Relaxed structures from a DFT study of Al on Zn's site next to a vacancy of Zn in ZnO (P63mc)

They can include metastable forms, forms that only their symmetry keeps from distorting, and reference structures, such as a clean host or a free molecule. Many lattices were held, and may come from another functional. Learned potentials proposed many of the starting structures, and made any amorphous part.

A supercell with the defect (1 Al, 70 O and 68 Zn atoms, charge +1, net moment 2 μB), relaxed in HSE06:
139
Lattice="0 11.2078 -5.2115 8.0885 -8.4059 -5.2115 -8.0885 -8.4059 -5.2115" pbc="T T T"
O 0.001 -3.79 -13.811
O 0.002 -9.33 -13.666
Zn 0.001 -1.878 -13.088
Zn 0.001 -7.452 -13.025
Zn -1.624 -4.682 -13.029
Zn 1.626 -4.682 -13.029
Zn -3.241 -1.863 -13.024
Zn 3.243 -1.863 -13.024
O 0.001 -7.484 -11.05
O -1.606 -4.672 -11.065
O 1.608 -4.672 -11.065
O 0.001 -1.891 -11.102
O -1.621 0.928 -11.051
O 1.623 0.929 -11.051
O -1.602 -10.304 -11.041
O 1.605 -10.304 -11.042
O -3.225 -7.484 -11.047
O 3.228 -7.484 -11.047
O -3.243 -1.868 -11.045
O 3.245 -1.868 -11.045
O -4.869 0.958 -11.044
O 4.872 0.958 -11.044
O 0.002 -13.238 -10.79
Al 0.001 -14.929 -10.407
Zn -1.586 -12.182 -10.436
Zn 1.59 -12.181 -10.435
Zn 0.002 -9.343 -10.395
Zn -1.615 -6.541 -10.419
Zn 1.617 -6.541 -10.419
Zn -3.228 -3.737 -10.434
Zn 0.001 -3.732 -10.414
Zn 3.23 -3.736 -10.434
Zn -4.853 -0.921 -10.433
Zn -1.605 -0.945 -10.441
Zn 1.607 -0.945 -10.442
Zn 4.855 -0.92 -10.433
Zn -6.481 1.879 -10.427
Zn -3.229 1.863 -10.424
Zn 0.001 1.861 -10.438
Zn 3.232 1.863 -10.424
Zn 6.484 1.879 -10.427
O -6.255 -3.613 -8.546
O 6.255 -3.611 -8.546
O -1.611 -0.94 -8.461
O 1.614 -0.94 -8.461
O -6.466 1.865 -8.451
O 0.001 1.859 -8.462
O 6.469 1.865 -8.451
O -1.628 -12.151 -8.438
O 1.63 -12.151 -8.438
O -3.226 -9.35 -8.444
O 0.001 -9.342 -8.43
O 3.228 -9.35 -8.444
O -4.85 -6.558 -8.43
O 4.851 -6.559 -8.43
O -1.617 -6.537 -8.441
O 1.62 -6.537 -8.441
O -3.23 -3.736 -8.449
O 0.001 -3.729 -8.442
O 3.232 -3.736 -8.449
O -4.852 -0.939 -8.445
O 4.855 -0.938 -8.445
O -3.234 1.862 -8.448
O 3.236 1.862 -8.447
O -4.863 4.669 -8.444
O -1.626 4.674 -8.445
O 1.628 4.673 -8.445
O 4.865 4.669 -8.444
Zn 0.001 3.723 -7.871
Zn -4.853 -10.264 -7.818
Zn -1.615 -10.29 -7.816
Zn 1.617 -10.29 -7.816
Zn 4.855 -10.264 -7.818
Zn -3.225 -7.492 -7.818
Zn 0.001 -7.473 -7.81
Zn 3.227 -7.493 -7.817
Zn -4.777 -4.731 -7.789
Zn -1.605 -4.671 -7.812
Zn 1.607 -4.672 -7.812
Zn 4.778 -4.732 -7.789
Zn -3.218 -1.863 -7.816
Zn 0.001 -1.859 -7.802
Zn 3.221 -1.863 -7.816
Zn -6.478 -1.78 -7.774
Zn 6.481 -1.777 -7.774
Zn -4.843 0.94 -7.812
Zn -1.61 0.928 -7.822
Zn 1.612 0.928 -7.822
Zn 4.845 0.94 -7.812
Zn -3.242 3.727 -7.831
Zn 3.243 3.727 -7.831
Zn 1.616 6.55 -7.837
Zn -1.614 6.55 -7.837
O -1.619 0.939 -5.851
O 1.622 0.939 -5.851
O 0 3.737 -5.88
O -3.267 -7.47 -5.834
O 0.001 -7.467 -5.83
O 3.269 -7.47 -5.834
O -6.621 -7.383 -5.764
O 6.624 -7.383 -5.763
O -4.852 -4.673 -5.84
O -1.62 -4.669 -5.836
O 1.623 -4.669 -5.836
O 4.855 -4.673 -5.839
O -3.23 -1.863 -5.838
O 0.001 -1.858 -5.823
O 3.233 -1.863 -5.838
O -3.245 3.723 -5.844
O 3.246 3.723 -5.843
O -1.616 6.543 -5.846
O 1.618 6.542 -5.846
O 0.001 9.353 -5.843
Zn -1.607 4.655 -5.328
Zn 1.607 4.655 -5.328
Zn -4.867 -6.531 -5.203
Zn -1.629 -6.539 -5.218
Zn 1.631 -6.539 -5.218
Zn 4.87 -6.531 -5.203
Zn -3.233 -3.725 -5.206
Zn 0.001 -3.729 -5.215
Zn 3.235 -3.725 -5.206
Zn -4.854 -0.949 -5.206
Zn -1.615 -0.914 -5.191
Zn 1.617 -0.914 -5.191
Zn 4.856 -0.949 -5.206
Zn -3.232 1.849 -5.211
Zn 3.235 1.849 -5.21
Zn 0.001 1.876 -5.171
Zn 0.001 7.483 -5.234
O 0.001 1.85 -3.262
O -3.235 -3.728 -3.23
O 0.001 -3.72 -3.233
O 3.237 -3.728 -3.23
O -1.627 -0.907 -3.204
O 1.63 -0.907 -3.205
Zn 0.001 -1.843 -2.621
Zn -1.562 0.993 -2.622
Zn 1.563 0.993 -2.622
